AgIn3SbAsSe2 (Pmm2)

AgIn3SbAsSe2 was built from AgIn3P2Se2 (P-4m2; itself a constructed crystal) by replacing P by Sb, then making a 1 + 1 superlattice of Sb and As (100) planes (on the ordered crystal's own axes).

Structure relaxed by r2SCAN in the program VASP. Also run on that structure: the hybrid HSE06 (VASP). Relaxed separately: PBEsol (VASP) and the machine-learned potential PET-OMAD-S.

Computing times, on virtual CPUs of a shared Intel Xeon server
Method | k-points | One run
r2SCAN (VASP) | 6×6×2 | not given
r2SCAN (GPAW) | 6×6×2 | 2.5 min on 8 CPUs
PBEsol (VASP) | 6×6×2 | not given
r2SCAN+rVV10 (VASP) | 6×6×2 | not given
HSE06 (VASP) | 3×3×1 | not given
M06-SX (VASP) | 3×3×1 | not given
PET-OMAD-S | n/a | under 1 s on 1 CPU
One run is the wall time to compute the 8-atom cell from scratch, at fixed geometry with those k-points, plus any analysis of its bands, orbitals and charges, which differs between methods.

Spin-orbit coupling is left out of the properties listed below, though the crystal holds Sb.

Method | Band gap (eV) | Formation energy (eV/atom) | Volume per atom (Å³) | Bulk modulus (GPa)
r2SCAN | 0.00 | −0.396 | 29.96 | n/a
HSE06 | 0.25 | n/a | n/a | n/a
PBEsol | 0.00 | −0.225 | 29.35 | n/a
PET-OMAD-S | n/a | −0.230 | 29.30 | 49

It has no band gap in r2SCAN.

At 0 K, PET-OMAD-S finds no imaginary vibration in a supercell of 32 atoms.

data_AgIn3SbAsSe2
_symmetry_space_group_name_H-M 'Pmm2'
_symmetry_Int_Tables_number 25
_cell_length_a 4.398
_cell_length_b 4.399
_cell_length_c 12.391
_cell_angle_alpha 90
_cell_angle_beta 90
_cell_angle_gamma 90
loop_
_atom_site_label
_atom_site_fract_x
_atom_site_fract_y
_atom_site_fract_z
As1 0.5 0 0.3651
Sb1 0 0.5 0.6251
Se1 0.5 0 0.8844
Se2 0 0.5 0.1252
Ag1 0 0 0.0051
In1 0 0 0.4863
In2 0.5 0.5 0.2454
In3 0.5 0.5 0.7635

Ag has 4 Se at 2.66 Å.